Relaxed surfaces of Ca5Ir19P12 (P-62m)

Miller indices refer to the conventional cell with roughly a = 12.6 Å, c = 4.0 Å. A slab's termination, or an adsorbate's site, needn't be the most stable one. Unless it was free, the lattice is the bulk crystal's, which may come from another functional.

A (22-41) slab (20 Ca, 76 Ir and 48 P atoms), relaxed in RPBE with the first 69 atoms held:
144
Lattice="15.0529 0 0 -1.0732 15.0146 0 0 0 24.1465" pbc="T T F"
P 11.854 1.589 10.108
P 0.74 11.937 10.108
Ir 9.457 7.237 10.19
Ir 6.544 9.949 10.19
P 11.065 9.079 10.342
P 8.267 11.684 10.342
Ir 12.237 4.445 10.378
Ir 3.561 12.523 10.378
Ir 4.302 4.621 10.568
Ca 13.98 9.626 10.568
Ca 8.604 14.63 10.568
Ir 7.306 1.733 10.652
Ir 9.967 2.747 10.663
Ir 1.207 7.411 10.652
Ir 2.029 10.137 10.663
Ir 4.776 0.47 10.758
Ir 0.128 4.797 10.758
Ir 14.109 2.18 10.861
Ca 7.34 4.932 10.904
Ca 4.397 7.673 10.904
Ir 11.088 11.909 10.947
Ir 1.169 14.229 10.861
Ca 2.246 2.412 11.142
Ir 13.815 12.724 11.085
Ir 11.707 14.687 11.085
Ir 12.118 7.17 11.202
Ir 6.288 12.598 11.202
P 10.303 5.276 11.276
P 7.425 7.974 11.259
P 4.528 10.653 11.276
Ir 9.078 9.75 11.433
P 5.274 2.742 11.469
P 2.359 5.456 11.469
P 0.226 0.243 11.646
P 8.914 1.743 12.5
P 1.104 9.016 12.5
P 14.005 3.9 12.603
P 2.891 14.248 12.603
Ir 11.608 9.547 12.685
Ir 8.695 12.26 12.685
P 13.216 11.389 12.837
P 10.418 13.994 12.837
Ir 14.388 6.755 12.873
Ir 5.712 14.833 12.873
Ca 11.829 1.926 13.063
Ir 9.457 4.043 13.147
Ir 6.453 6.931 13.063
Ir 3.359 9.722 13.147
Ca 1.078 11.936 13.063
Ir 12.118 5.057 13.158
Ir 4.18 12.448 13.158
Ir 6.927 2.78 13.253
Ir 2.279 7.108 13.253
Ir 4.393 1.524 13.356
Ir 1.207 4.49 13.356
Ca 9.491 7.243 13.399
Ca 6.548 9.983 13.399
Ir 13.239 14.219 13.442
Ir 1.986 0.02 13.58
Ir -0.122 1.982 13.58
Ca 4.397 4.722 13.637
Ir 14.269 9.481 13.697
Ir 8.439 14.909 13.697
P 12.454 7.587 13.771
P 9.576 10.285 13.754
P 6.679 12.963 13.771
Ir 11.229 12.061 13.928
P 7.425 5.053 13.964
P 4.51 7.766 13.964
P 13.72 9.75 7.596
P 8.747 14.38 7.596
P 11.889 4.338 7.65
P 3.479 12.168 7.65
Ca 11.705 7.434 7.765
Ca 6.58 12.206 7.765
P 8.868 6.658 7.856
P 6.009 9.321 7.856
Ir 7.305 4.841 8.013
Ir 4.308 7.631 8.013
Ir 10.217 2.01 8.085
Ir 1.277 10.335 8.085
Ir 7.877 0.413 8.225
Ir 2.031 2.181 8.16
Ir 13.996 5.165 8.241
Ir -0.149 7.886 8.225
Ir 4.154 14.328 8.241
Ca 0.017 0.019 8.287
Ca 5.14 2.558 8.258
Ca 2.185 5.309 8.258
Ir 12.995 2.474 8.35
Ir 1.541 13.138 8.35
Ir 14.068 11.9 8.454
Ir 10.867 14.881 8.454
P 8.132 2.795 8.628
P 2.208 8.311 8.628
Ir 11.719 10.397 8.625
Ir 9.535 12.431 8.625
P 5.262 5.652 8.682
Ir 8.998 9.664 8.728
Ir 9.975 4.814 8.761
Ir 4.091 10.293 8.761
P 3.179 0.367 8.874
P 0.14 3.197 8.874
Ir 6.97 7.486 8.929
P 11.969 12.855 9.01
P 13.976 6.688 9.948
P 5.675 14.417 9.948
P 2.419 2.598 14.248
P 11.089 4.136 15.087
P 3.334 11.356 15.087
Ir 8.901 2.282 15.197
Ir 1.642 9.041 15.197
Ir 13.685 11.748 15.2
Ir 10.743 14.488 15.2
P 6.293 1.679 15.339
P 1.226 6.396 15.339
Ir 11.594 6.466 15.54
Ir 5.623 12.025 15.54
Ir 9.061 5.185 15.644
Ir 14.275 7.53 15.574
Ir 8.655 9.295 15.646
Ir 4.526 9.408 15.644
Ir 6.493 14.776 15.574
P 13.912 1.532 15.681
P 0.536 13.986 15.681
Ir 6.512 3.979 15.817
Ca 14.085 4.404 15.816
Ir 3.504 6.779 15.817
Ca 3.389 14.363 15.816
Ir 1.378 1.48 15.894
Ir 4.163 2.455 15.908
Ir 2.152 4.327 15.908
Ir 11.703 2.142 15.958
Ir 1.302 11.825 15.958
P 9.883 0.44 16.091
Ca 11.707 9.584 16.104
P -0.266 9.889 16.091
Ca 8.725 12.361 16.104
Ir 13.406 14.399 16.1
P 11.794 12.668 16.279
Ca 6.561 7.046 16.365
P 9.642 7.331 16.385
P 6.624 10.14 16.385
P 4.461 4.791 16.597

A (22-41) slab (20 Ca, 76 Ir and 48 P atoms), relaxed in RPBE with the first 72 atoms held:
144
Lattice="15.0529 0 0 -1.0732 15.0146 0 0 0 24.1465" pbc="T T F"
P 13.72 9.75 6.346
P 8.747 14.38 6.346
P 11.889 4.338 6.4
P 3.479 12.168 6.4
Ca 11.705 7.434 6.515
Ca 6.58 12.206 6.515
P 8.868 6.658 6.606
P 6.009 9.321 6.606
Ir 10.217 2.01 6.835
Ir 7.305 4.841 6.763
Ir 4.308 7.631 6.763
Ir 1.277 10.335 6.835
Ir 2.031 2.181 6.91
Ca 0.017 0.019 7.037
Ir 7.877 0.413 6.975
Ca 5.14 2.558 7.008
Ir 13.996 5.165 6.991
Ca 2.185 5.309 7.008
Ir -0.149 7.886 6.975
Ir 4.154 14.328 6.991
Ir 12.995 2.474 7.1
Ir 1.541 13.138 7.1
Ir 14.068 11.9 7.204
Ir 10.867 14.881 7.204
P 8.132 2.795 7.378
P 5.262 5.652 7.432
P 2.208 8.311 7.378
Ir 11.719 10.397 7.375
Ir 9.535 12.431 7.375
Ir 9.975 4.814 7.511
Ir 8.998 9.664 7.478
Ir 4.091 10.293 7.511
P 3.179 0.367 7.624
P 0.14 3.197 7.624
Ir 6.97 7.486 7.679
P 11.969 12.855 7.76
P 13.976 6.688 8.698
P 5.675 14.417 8.698
P 11.854 1.589 8.858
Ir 9.457 7.237 8.94
Ir 6.544 9.949 8.94
P 0.74 11.937 8.858
Ir 12.237 4.445 9.128
P 11.065 9.079 9.092
P 8.267 11.684 9.092
Ir 3.561 12.523 9.128
Ir 4.302 4.621 9.318
Ca 13.98 9.626 9.318
Ca 8.604 14.63 9.318
Ir 7.306 1.733 9.402
Ir 9.967 2.747 9.413
Ir 1.207 7.411 9.402
Ir 2.029 10.137 9.413
Ir 4.776 0.47 9.508
Ir 0.128 4.797 9.508
Ir 14.109 2.18 9.611
Ir 1.169 14.229 9.611
Ca 7.34 4.932 9.654
Ca 4.397 7.673 9.654
Ir 11.088 11.909 9.697
Ir 13.815 12.724 9.835
Ir 11.707 14.687 9.835
Ca 2.246 2.412 9.892
P 10.303 5.276 10.026
Ir 12.118 7.17 9.952
P 7.425 7.974 10.009
P 4.528 10.653 10.026
Ir 6.288 12.598 9.952
P 5.274 2.742 10.219
P 2.359 5.456 10.219
Ir 9.078 9.75 10.183
P 0.226 0.243 10.396
P 8.911 1.772 11.236
P 1.132 9.015 11.236
P 14.044 3.899 11.38
P 2.888 14.286 11.38
Ir 11.589 9.502 11.467
Ir 8.651 12.237 11.467
Ir 14.437 6.73 11.572
P 13.192 11.451 11.615
P 10.481 13.975 11.615
Ir 5.683 14.88 11.572
Ir 9.483 4.075 11.835
Ir 6.46 6.938 11.809
Ir 3.389 9.749 11.835
Ca 11.89 1.922 11.869
Ir 12.158 5.036 11.939
Ca 1.069 11.997 11.869
Ir 4.157 12.486 11.939
Ir 4.359 1.521 12.044
Ir 6.936 2.721 12.019
Ir 1.206 4.456 12.044
Ir 2.219 7.112 12.019
Ca 9.493 7.255 12.176
Ca 6.56 9.986 12.176
Ir 13.215 14.193 12.151
Ir 14.888 1.954 12.29
Ir 0.887 14.989 12.29
Ca 4.435 4.764 12.384
Ir 14.256 9.523 12.351
Ir 8.483 14.899 12.351
P 12.578 7.623 12.557
P 9.561 10.269 12.593
P 6.707 13.089 12.557
P 7.436 5.059 12.75
P 4.516 7.778 12.75
Ir 11.197 12.026 12.651
P 2.444 2.625 12.981
Ir 8.953 2.293 13.9
P 11.122 4.127 13.852
Ir 1.649 9.094 13.9
P 3.323 11.388 13.852
Ir 13.66 11.74 13.957
Ir 10.737 14.462 13.957
P 6.328 1.692 14.126
P 1.237 6.433 14.126
Ir 11.621 6.47 14.282
Ir 14.298 7.585 14.289
Ir 5.625 12.052 14.282
Ir 6.546 14.802 14.289
P 13.932 1.537 14.427
Ir 9.099 5.177 14.383
Ir 4.515 9.445 14.383
P 0.54 14.006 14.427
Ir 8.642 9.281 14.463
Ir 1.374 1.476 14.589
Ir 4.186 2.461 14.613
Ir 6.526 3.985 14.575
Ir 2.156 4.351 14.613
Ca 14.109 4.426 14.577
Ir 3.509 6.793 14.575
Ca 3.409 14.389 14.577
Ir 11.726 2.131 14.732
Ir 1.29 11.848 14.732
P 9.901 0.444 14.81
P -0.263 9.908 14.81
Ir 13.402 14.394 14.83
Ca 11.712 9.571 14.879
Ca 8.711 12.365 14.879
Ca 6.567 7.053 15.137
P 11.789 12.662 15.051
P 9.667 7.316 15.155
P 6.608 10.164 15.155
P 4.463 4.794 15.343

A (22-41) slab (20 Ca, 76 Ir and 48 P atoms), relaxed in RPBE with the first 72 atoms held:
144
Lattice="15.0529 0 0 -1.0732 15.0146 0 0 0 24.1465" pbc="T T F"
P 4.461 4.791 6.299
Ca 6.561 7.046 6.531
P 9.642 7.331 6.512
P 6.624 10.14 6.512
P 11.794 12.668 6.618
P 9.883 0.44 6.806
Ca 11.707 9.584 6.792
P -0.266 9.889 6.806
Ca 8.725 12.361 6.792
Ir 13.406 14.399 6.797
Ir 11.703 2.142 6.938
Ir 1.302 11.825 6.938
Ir 1.378 1.48 7.002
Ir 4.163 2.455 6.988
Ir 2.152 4.327 6.988
Ir 6.512 3.979 7.08
Ca 14.085 4.404 7.081
Ir 3.504 6.779 7.08
Ca 3.389 14.363 7.081
P 13.912 1.532 7.215
P 0.536 13.986 7.215
Ir 9.061 5.185 7.252
Ir 14.275 7.53 7.323
Ir 8.655 9.295 7.251
Ir 4.526 9.408 7.252
Ir 6.493 14.776 7.323
Ir 11.594 6.466 7.357
Ir 5.623 12.025 7.357
P 6.293 1.679 7.557
P 1.226 6.396 7.557
Ir 8.901 2.282 7.699
Ir 1.642 9.041 7.699
Ir 13.685 11.748 7.697
Ir 10.743 14.488 7.697
P 11.089 4.136 7.81
P 3.334 11.356 7.81
P 2.419 2.598 8.648
P 7.425 5.053 8.932
P 4.51 7.766 8.932
Ir 11.229 12.061 8.968
P 12.454 7.587 9.126
P 9.576 10.285 9.143
P 6.679 12.963 9.126
Ir 14.269 9.481 9.2
Ir 8.439 14.909 9.2
Ir 1.986 0.02 9.316
Ir -0.122 1.982 9.316
Ca 4.397 4.722 9.26
Ir 4.393 1.524 9.54
Ir 1.207 4.49 9.54
Ca 9.491 7.243 9.497
Ca 6.548 9.983 9.497
Ir 13.239 14.219 9.455
Ir 6.927 2.78 9.643
Ir 2.279 7.108 9.643
Ir 9.457 4.043 9.75
Ir 12.118 5.057 9.738
Ir 3.359 9.722 9.75
Ir 4.18 12.448 9.738
Ca 11.829 1.926 9.834
Ir 6.453 6.931 9.834
Ca 1.078 11.936 9.834
Ir 14.388 6.755 10.024
Ir 5.712 14.833 10.024
P 13.216 11.389 10.059
P 10.418 13.994 10.059
Ir 11.608 9.547 10.212
Ir 8.695 12.26 10.212
P 14.005 3.9 10.294
P 2.891 14.248 10.294
P 8.914 1.743 10.396
P 1.104 9.016 10.396
P 0.24 0.257 11.201
P 5.254 2.727 11.432
P 2.345 5.435 11.432
Ir 9.078 9.75 11.415
P 10.319 5.253 11.629
P 4.504 10.667 11.629
Ir 12.116 7.198 11.735
P 7.427 7.977 11.668
Ir 6.316 12.598 11.735
Ca 2.252 2.419 11.801
Ir 11.113 11.936 11.846
Ir 13.821 12.769 11.782
Ir 11.751 14.696 11.782
Ir 14.203 2.155 12.021
Ca 7.301 4.91 11.986
Ca 4.377 7.632 11.986
Ir 1.137 14.321 12.021
Ir 4.797 0.441 12.093
Ir 0.098 4.816 12.093
Ir 9.971 2.717 12.157
Ir 1.999 10.139 12.157
Ir 7.303 1.743 12.261
Ir 1.218 7.408 12.261
Ir 12.256 4.373 12.43
Ir 4.265 4.581 12.404
Ca 13.944 9.637 12.356
Ir 3.488 12.537 12.43
Ca 8.618 14.595 12.356
Ir 9.478 7.215 12.712
P 10.994 9.047 12.682
Ir 6.521 9.968 12.712
P 8.24 11.611 12.682
P 11.874 1.552 12.82
P 0.701 11.955 12.82
P 13.975 6.704 12.954
P 5.69 14.418 12.954
P 11.974 12.861 13.823
P 3.184 0.383 14.004
P 0.155 3.203 14.004
Ir 6.982 7.499 13.981
Ir 9.993 4.777 14.087
Ir 9.028 9.696 14.117
Ir 4.053 10.308 14.087
P 8.143 2.792 14.264
P 5.252 5.641 14.259
P 2.204 8.322 14.264
Ir 11.729 10.43 14.297
Ir 9.567 12.443 14.297
Ir 14.048 11.929 14.441
Ir 10.897 14.863 14.441
Ir 13.022 2.481 14.526
Ir 1.546 13.166 14.526
Ca 0.031 0.033 14.597
Ir 13.983 5.162 14.629
Ir 4.152 14.315 14.629
Ir 7.893 0.409 14.675
Ir 2.054 2.206 14.737
Ca 5.16 2.534 14.671
Ca 2.16 5.328 14.671
Ir -0.154 7.902 14.675
Ir 10.239 1.996 14.758
Ir 1.261 10.355 14.758
Ir 7.314 4.839 14.874
Ir 4.305 7.641 14.874
P 8.884 6.615 15.031
P 5.965 9.333 15.031
P 11.893 4.324 15.245
Ca 11.72 7.421 15.175
P 3.465 12.171 15.245
Ca 6.566 12.219 15.175
P 13.732 9.779 15.319
P 8.775 14.394 15.319

A (22-41) slab with O added as an adsorbate (20 Ca, 76 Ir, 1 O and 48 P atoms), relaxed in RPBE with the first 72 atoms held:
145
Lattice="15.0529 0 0 -1.0732 15.0146 0 0 0 24.1465" pbc="T T F"
P 13.72 9.75 6.346
P 8.747 14.38 6.346
P 11.889 4.338 6.4
P 3.479 12.168 6.4
Ca 11.705 7.434 6.515
Ca 6.58 12.206 6.515
P 8.868 6.658 6.606
P 6.009 9.321 6.606
Ir 10.217 2.01 6.835
Ir 7.305 4.841 6.763
Ir 4.308 7.631 6.763
Ir 1.277 10.335 6.835
Ir 2.031 2.181 6.91
Ca 0.017 0.019 7.037
Ir 7.877 0.413 6.975
Ca 5.14 2.558 7.008
Ir 13.996 5.165 6.991
Ca 2.185 5.309 7.008
Ir -0.149 7.886 6.975
Ir 4.154 14.328 6.991
Ir 12.995 2.474 7.1
Ir 1.541 13.138 7.1
Ir 14.068 11.9 7.204
Ir 10.867 14.881 7.204
P 8.132 2.795 7.378
P 5.262 5.652 7.432
P 2.208 8.311 7.378
Ir 11.719 10.397 7.375
Ir 9.535 12.431 7.375
Ir 9.975 4.814 7.511
Ir 8.998 9.664 7.478
Ir 4.091 10.293 7.511
P 3.179 0.367 7.624
P 0.14 3.197 7.624
Ir 6.97 7.486 7.679
P 11.969 12.855 7.76
P 13.976 6.688 8.698
P 5.675 14.417 8.698
P 11.854 1.589 8.858
Ir 9.457 7.237 8.94
Ir 6.544 9.949 8.94
P 0.74 11.937 8.858
Ir 12.237 4.445 9.128
P 11.065 9.079 9.092
P 8.267 11.684 9.092
Ir 3.561 12.523 9.128
Ir 4.302 4.621 9.318
Ca 13.98 9.626 9.318
Ca 8.604 14.63 9.318
Ir 7.306 1.733 9.402
Ir 9.967 2.747 9.413
Ir 1.207 7.411 9.402
Ir 2.029 10.137 9.413
Ir 4.776 0.47 9.508
Ir 0.128 4.797 9.508
Ir 14.109 2.18 9.611
Ir 1.169 14.229 9.611
Ca 7.34 4.932 9.654
Ca 4.397 7.673 9.654
Ir 11.088 11.909 9.697
Ir 13.815 12.724 9.835
Ir 11.707 14.687 9.835
Ca 2.246 2.412 9.892
P 10.303 5.276 10.026
Ir 12.118 7.17 9.952
P 7.425 7.974 10.009
P 4.528 10.653 10.026
Ir 6.288 12.598 9.952
P 5.274 2.742 10.219
P 2.359 5.456 10.219
Ir 9.078 9.75 10.183
P 0.226 0.243 10.396
P 8.908 1.772 11.235
P 1.133 9.012 11.235
P 14.042 3.903 11.379
P 2.892 14.284 11.379
Ir 11.59 9.506 11.462
Ir 8.655 12.238 11.462
Ir 14.431 6.734 11.578
P 13.191 11.429 11.587
P 10.459 13.972 11.587
Ir 5.688 14.874 11.578
Ir 9.484 4.069 11.839
Ir 6.46 6.939 11.811
Ir 3.382 9.75 11.839
Ca 11.886 1.935 11.861
Ir 12.158 5.042 11.941
Ca 1.082 11.994 11.861
Ir 4.162 12.486 11.941
Ir 4.358 1.52 12.043
Ir 6.934 2.718 12.023
Ir 1.205 4.456 12.043
Ir 2.217 7.11 12.023
Ca 9.494 7.252 12.174
Ca 6.556 9.987 12.174
Ir 13.219 14.197 12.162
Ir 14.886 1.957 12.287
Ir 0.891 14.987 12.287
Ca 4.435 4.763 12.383
Ir 14.263 9.526 12.355
Ir 8.485 14.906 12.355
P 12.576 7.637 12.568
P 9.561 10.268 12.589
Ir 11.207 12.036 12.627
P 6.721 13.088 12.568
P 7.435 5.059 12.751
P 4.516 7.776 12.751
P 2.445 2.625 12.983
Ir 8.942 2.289 13.91
P 11.127 4.135 13.854
Ir 1.645 9.083 13.91
P 3.331 11.394 13.854
Ir 13.682 11.744 13.947
Ir 10.738 14.485 13.947
P 6.342 1.688 14.137
P 1.231 6.446 14.137
Ir 11.62 6.48 14.289
Ir 14.281 7.592 14.301
Ir 5.635 12.053 14.289
Ir 6.555 14.786 14.301
P 13.93 1.543 14.429
Ir 9.1 5.172 14.382
Ir 8.626 9.264 14.438
Ir 4.51 9.446 14.382
P 0.546 14.005 14.429
Ir 1.367 1.469 14.581
Ir 4.192 2.46 14.61
Ir 6.525 3.983 14.576
Ir 2.155 4.356 14.61
Ca 14.11 4.433 14.582
Ir 3.508 6.793 14.576
Ca 3.416 14.39 14.582
Ir 11.722 2.135 14.733
Ir 1.294 11.845 14.733
P 9.896 0.443 14.819
P -0.264 9.903 14.819
P 11.812 12.686 14.895
Ir 13.412 14.405 14.867
Ca 11.652 9.65 15.049
Ca 8.795 12.31 15.049
Ca 6.561 7.047 15.137
P 9.659 7.313 15.15
P 6.606 10.156 15.15
P 4.462 4.792 15.344
O 11.017 11.833 15.98

A (22-41) slab with O added as an adsorbate (20 Ca, 76 Ir, 1 O and 48 P atoms), relaxed in RPBE with the first 72 atoms held:
145
Lattice="15.0529 0 0 -1.0732 15.0146 0 0 0 24.1465" pbc="T T F"
P 4.461 4.791 6.299
Ca 6.561 7.046 6.531
P 9.642 7.331 6.512
P 6.624 10.14 6.512
P 11.794 12.668 6.618
P 9.883 0.44 6.806
Ca 11.707 9.584 6.792
P -0.266 9.889 6.806
Ca 8.725 12.361 6.792
Ir 13.406 14.399 6.797
Ir 11.703 2.142 6.938
Ir 1.302 11.825 6.938
Ir 1.378 1.48 7.002
Ir 4.163 2.455 6.988
Ir 2.152 4.327 6.988
Ir 6.512 3.979 7.08
Ca 14.085 4.404 7.081
Ir 3.504 6.779 7.08
Ca 3.389 14.363 7.081
P 13.912 1.532 7.215
P 0.536 13.986 7.215
Ir 9.061 5.185 7.252
Ir 14.275 7.53 7.323
Ir 8.655 9.295 7.251
Ir 4.526 9.408 7.252
Ir 6.493 14.776 7.323
Ir 11.594 6.466 7.357
Ir 5.623 12.025 7.357
P 6.293 1.679 7.557
P 1.226 6.396 7.557
Ir 8.901 2.282 7.699
Ir 1.642 9.041 7.699
Ir 13.685 11.748 7.697
Ir 10.743 14.488 7.697
P 11.089 4.136 7.81
P 3.334 11.356 7.81
P 2.419 2.598 8.648
P 7.425 5.053 8.932
P 4.51 7.766 8.932
Ir 11.229 12.061 8.968
P 12.454 7.587 9.126
P 9.576 10.285 9.143
P 6.679 12.963 9.126
Ir 14.269 9.481 9.2
Ir 8.439 14.909 9.2
Ir 1.986 0.02 9.316
Ir -0.122 1.982 9.316
Ca 4.397 4.722 9.26
Ir 4.393 1.524 9.54
Ir 1.207 4.49 9.54
Ca 9.491 7.243 9.497
Ca 6.548 9.983 9.497
Ir 13.239 14.219 9.455
Ir 6.927 2.78 9.643
Ir 2.279 7.108 9.643
Ir 9.457 4.043 9.75
Ir 12.118 5.057 9.738
Ir 3.359 9.722 9.75
Ir 4.18 12.448 9.738
Ca 11.829 1.926 9.834
Ir 6.453 6.931 9.834
Ca 1.078 11.936 9.834
Ir 14.388 6.755 10.024
Ir 5.712 14.833 10.024
P 13.216 11.389 10.059
P 10.418 13.994 10.059
Ir 11.608 9.547 10.212
Ir 8.695 12.26 10.212
P 14.005 3.9 10.294
P 2.891 14.248 10.294
P 8.914 1.743 10.396
P 1.104 9.016 10.396
P 0.241 0.258 11.2
P 5.259 2.721 11.434
P 2.349 5.432 11.43
Ir 9.074 9.759 11.425
P 10.316 5.236 11.622
P 4.527 10.67 11.627
Ir 12.119 7.216 11.747
P 7.438 7.974 11.669
Ir 6.299 12.593 11.722
Ca 2.256 2.417 11.801
Ir 11.131 11.921 11.843
Ir 13.825 12.774 11.777
Ir 11.75 14.693 11.784
Ir 14.203 2.154 12.02
Ca 7.305 4.906 11.993
Ca 4.388 7.627 11.986
Ir 1.143 14.318 12.018
Ir 4.803 0.435 12.096
Ir 0.102 4.813 12.091
Ir 9.973 2.728 12.156
Ir 1.977 10.14 12.151
Ir 7.307 1.737 12.264
Ir 1.226 7.402 12.259
Ir 12.261 4.387 12.433
Ir 4.269 4.578 12.403
Ca 13.953 9.643 12.359
Ir 3.485 12.521 12.438
Ca 8.618 14.593 12.354
Ir 9.472 7.186 12.668
P 11.006 9.066 12.693
P 8.211 11.622 12.681
P 11.871 1.547 12.827
Ir 6.552 9.971 12.774
P 0.711 11.968 12.808
P 13.981 6.696 12.946
P 5.702 14.409 12.964
P 11.988 12.866 13.816
P 3.198 0.379 14.01
P 0.158 3.202 14.002
Ir 6.992 7.51 14.013
Ir 10.012 4.788 14.104
Ir 9.157 9.601 14.119
Ir 4.028 10.267 14.052
P 8.145 2.782 14.271
P 5.276 5.616 14.259
P 2.215 8.324 14.255
Ir 11.792 10.442 14.31
Ir 9.579 12.411 14.267
Ir 14.066 11.979 14.441
Ir 10.881 14.855 14.441
Ir 13.02 2.488 14.526
Ir 1.547 13.168 14.529
Ca 0.027 0.051 14.607
Ir 13.99 5.162 14.631
Ir 4.165 14.304 14.629
Ir 7.915 0.401 14.681
Ir 2.06 2.203 14.731
Ca 5.171 2.527 14.669
Ca 2.162 5.32 14.675
Ir -0.146 7.882 14.671
Ir 10.246 2.008 14.751
Ir 1.234 10.343 14.762
Ir 7.336 4.834 14.893
Ir 4.308 7.6 14.89
P 8.901 6.641 15.008
P 5.879 9.299 15.038
Ca 11.739 7.435 15.179
P 3.474 12.152 15.193
P 11.904 4.331 15.27
P 13.803 9.797 15.323
P 8.783 14.354 15.317
Ca 6.625 12.171 15.367
O 6.511 10.039 16.243

A (22-41) slab with CO added as an adsorbate (1 C, 20 Ca, 76 Ir, 1 O and 48 P atoms), relaxed in RPBE with the first 72 atoms held:
146
Lattice="15.0529 0 0 -1.0732 15.0146 0 0 0 24.1465" pbc="T T F"
P 4.461 4.791 6.299
Ca 6.561 7.046 6.531
P 9.642 7.331 6.512
P 6.624 10.14 6.512
P 11.794 12.668 6.618
P 9.883 0.44 6.806
Ca 11.707 9.584 6.792
P -0.266 9.889 6.806
Ca 8.725 12.361 6.792
Ir 13.406 14.399 6.797
Ir 11.703 2.142 6.938
Ir 1.302 11.825 6.938
Ir 1.378 1.48 7.002
Ir 4.163 2.455 6.988
Ir 2.152 4.327 6.988
Ir 6.512 3.979 7.08
Ca 14.085 4.404 7.081
Ir 3.504 6.779 7.08
Ca 3.389 14.363 7.081
P 13.912 1.532 7.215
P 0.536 13.986 7.215
Ir 9.061 5.185 7.252
Ir 14.275 7.53 7.323
Ir 8.655 9.295 7.251
Ir 4.526 9.408 7.252
Ir 6.493 14.776 7.323
Ir 11.594 6.466 7.357
Ir 5.623 12.025 7.357
P 6.293 1.679 7.557
P 1.226 6.396 7.557
Ir 8.901 2.282 7.699
Ir 1.642 9.041 7.699
Ir 13.685 11.748 7.697
Ir 10.743 14.488 7.697
P 11.089 4.136 7.81
P 3.334 11.356 7.81
P 2.419 2.598 8.648
P 7.425 5.053 8.932
P 4.51 7.766 8.932
Ir 11.229 12.061 8.968
P 12.454 7.587 9.126
P 9.576 10.285 9.143
P 6.679 12.963 9.126
Ir 14.269 9.481 9.2
Ir 8.439 14.909 9.2
Ir 1.986 0.02 9.316
Ir -0.122 1.982 9.316
Ca 4.397 4.722 9.26
Ir 4.393 1.524 9.54
Ir 1.207 4.49 9.54
Ca 9.491 7.243 9.497
Ca 6.548 9.983 9.497
Ir 13.239 14.219 9.455
Ir 6.927 2.78 9.643
Ir 2.279 7.108 9.643
Ir 9.457 4.043 9.75
Ir 12.118 5.057 9.738
Ir 3.359 9.722 9.75
Ir 4.18 12.448 9.738
Ca 11.829 1.926 9.834
Ir 6.453 6.931 9.834
Ca 1.078 11.936 9.834
Ir 14.388 6.755 10.024
Ir 5.712 14.833 10.024
P 13.216 11.389 10.059
P 10.418 13.994 10.059
Ir 11.608 9.547 10.212
Ir 8.695 12.26 10.212
P 14.005 3.9 10.294
P 2.891 14.248 10.294
P 8.914 1.743 10.396
P 1.104 9.016 10.396
P 0.237 0.255 11.204
P 5.251 2.725 11.43
P 2.344 5.432 11.43
Ir 9.112 9.787 11.521
P 10.325 5.27 11.641
P 4.52 10.674 11.642
Ir 12.117 7.162 11.718
P 7.443 7.994 11.697
Ir 6.28 12.597 11.718
Ca 2.25 2.416 11.806
Ir 13.821 12.769 11.777
Ir 11.751 14.695 11.776
Ir 11.123 11.946 11.853
Ir 14.202 2.15 12.019
Ca 7.306 4.913 11.983
Ca 4.379 7.638 11.983
Ir 1.132 14.319 12.019
Ir 4.787 0.444 12.094
Ir 0.101 4.806 12.094
Ir 9.969 2.708 12.154
Ir 1.991 10.137 12.154
Ir 7.297 1.734 12.256
Ir 1.208 7.402 12.256
Ca 13.971 9.626 12.347
Ca 8.605 14.621 12.347
Ir 12.256 4.351 12.421
Ir 4.267 4.583 12.394
Ir 3.465 12.535 12.42
P 11.069 9.035 12.621
P 8.223 11.686 12.621
P 11.876 1.553 12.81
Ir 9.488 7.247 12.769
Ir 6.551 9.982 12.769
P 0.703 11.956 12.811
P 13.971 6.689 12.954
P 5.676 14.413 12.954
P 11.958 12.843 13.842
P 3.173 0.375 14.006
P 0.148 3.191 14.006
Ir 6.965 7.482 13.999
Ir 9.986 4.763 14.067
Ir 4.039 10.302 14.068
P 8.132 2.769 14.257
P 5.245 5.635 14.255
P 2.181 8.309 14.257
Ir 11.759 10.404 14.275
Ir 9.54 12.471 14.275
Ir 9.036 9.705 14.365
Ir 14.043 11.926 14.426
Ir 10.894 14.858 14.426
Ir 13.018 2.465 14.529
Ir 1.531 13.161 14.529
Ca 0.02 0.021 14.601
Ir 13.98 5.153 14.63
Ir 4.143 14.311 14.63
Ir 7.859 0.405 14.686
Ir 2.044 2.195 14.745
Ca 5.136 2.521 14.676
Ca 2.149 5.303 14.675
Ir -0.157 7.868 14.686
Ir 10.227 1.978 14.759
Ir 1.243 10.343 14.758
Ir 7.292 4.802 14.867
Ir 4.269 7.616 14.867
P 8.852 6.543 15.061
P 5.894 9.297 15.061
P 11.884 4.309 15.234
Ca 11.697 7.416 15.171
P 3.452 12.162 15.237
Ca 6.563 12.197 15.172
P 13.761 9.764 15.305
P 8.758 14.422 15.304
C 9.109 9.789 16.194
O 9.16 9.85 17.364
